Relaxed crystal structures

Y2Mn2C3 (C2/m), relaxed in r2SCAN:
{"group": "C2/m", "cell": {"a": 10.354, "b": 3.394, "c": 5.541, "beta": 105.88}, "sites": [["Y", "4i", 0.3935, 0, 0.6862], ["Mn", "4i", 0.156, 0, 0.8912], ["C", "2a", 0, 0, 0], ["C", "4i", 0.287, 0, 0.23]]}

Mn5Ge3C (P63/mcm), relaxed in r2SCAN:
{"group": "P6_3/mcm", "cell": {"a": 7.165, "c": 5.037}, "sites": [["Mn", "4d", "1/3", "2/3", 0], ["Mn", "6g", 0.2246, 0, 0.25], ["Ge", "6g", 0.5906, 0, 0.25], ["C", "2b", 0, 0, 0]]}

MnFe2C (Pnma), relaxed in r2SCAN:
{"group": "Pnma", "cell": {"a": 5.325, "b": 6.802, "c": 4.349}, "sites": [["Mn", "4c", 0.0312, 0.25, 0.862], ["Fe", "8d", 0.1744, 0.0601, 0.3477], ["C", "4c", 0.88, 0.25, 0.4232]]}

Y2MnFe3 (R-3m), relaxed in r2SCAN:
{"group": "R-3m", "cell": {"a": 5.27, "c": 12.919}, "sites": [["Y", "6c", 0, 0, 0.3765], ["Mn", "3a", 0, 0, 0], ["Fe", "9d", 0.5, 0, 0.5]]}

Mn3ZnC (Pm-3m), relaxed in r2SCAN:
{"group": "Pm-3m", "cell": {"a": 3.97}, "sites": [["Zn", "1a", 0, 0, 0], ["C", "1b", 0.5, 0.5, 0.5], ["Mn", "3c", 0, 0.5, 0.5]]}

Y2MnRh3 (R-3m), relaxed in PBE:
{"group": "R-3m", "cell": {"a": 5.506, "c": 12.228}, "sites": [["Y", "6c", 0, 0, 0.3718], ["Mn", "3a", 0, 0, 0], ["Rh", "9d", 0.5, 0, 0.5]]}

Y2Mn2Fe15 (R-3m), relaxed in r2SCAN:
{"group": "R-3m", "cell": {"a": 8.646, "c": 12.321}, "sites": [["Y", "6c", 0, 0, 0.3447], ["Mn", "6c", 0, 0, 0.1033], ["Fe", "9d", 0.5, 0, 0.5], ["Fe", "18f", 0.2983, 0, 0], ["Fe", "18h", 0.4992, 0.5008, 0.1566]]}

Mn4B3C (Amm2), relaxed in PBE:
{"group": "Amm2", "cell": {"a": 5.838, "b": 2.999, "c": 7.453}, "sites": [["Mn", "2a", 0, 0, 0.148], ["Mn", "2b", 0.5, 0, 0.1452], ["Mn", "4c", 0.2438, 0, 0.86], ["C", "2a", 0, 0, 0.4387], ["B", "2b", 0.5, 0, 0.4327], ["B", "4c", 0.2475, 0, 0.5697]]}

Mn2C (Pbcn), relaxed in r2SCAN:
{"group": "Pbcn", "cell": {"a": 4.498, "b": 5.619, "c": 4.979}, "sites": [["Mn", "8d", 0.2607, 0.379, 0.4159], ["C", "4c", 0, 0.1367, 0.25]]}

Mn2C (I41/amd), relaxed in r2SCAN:
{"group": "I4_1/amd", "origin": 1, "cell": {"a": 4.07, "c": 8.387}, "sites": [["C", "4a", 0, 0, 0], ["Mn", "8e", 0, 0, 0.2396]]}

Mn2C (P-31m), relaxed in r2SCAN:
{"group": "P-31m", "cell": {"a": 4.908, "c": 4.482}, "sites": [["Mn", "6k", 0.3359, 0, 0.2496], ["C", "1a", 0, 0, 0], ["C", "2d", "1/3", "2/3", 0.5]]}

Mn2C (P-3m1), relaxed in r2SCAN:
{"group": "P-3m1", "cell": {"a": 2.852, "c": 4.43}, "sites": [["Mn", "2d", "1/3", "2/3", 0.2503], ["C", "1a", 0, 0, 0]]}
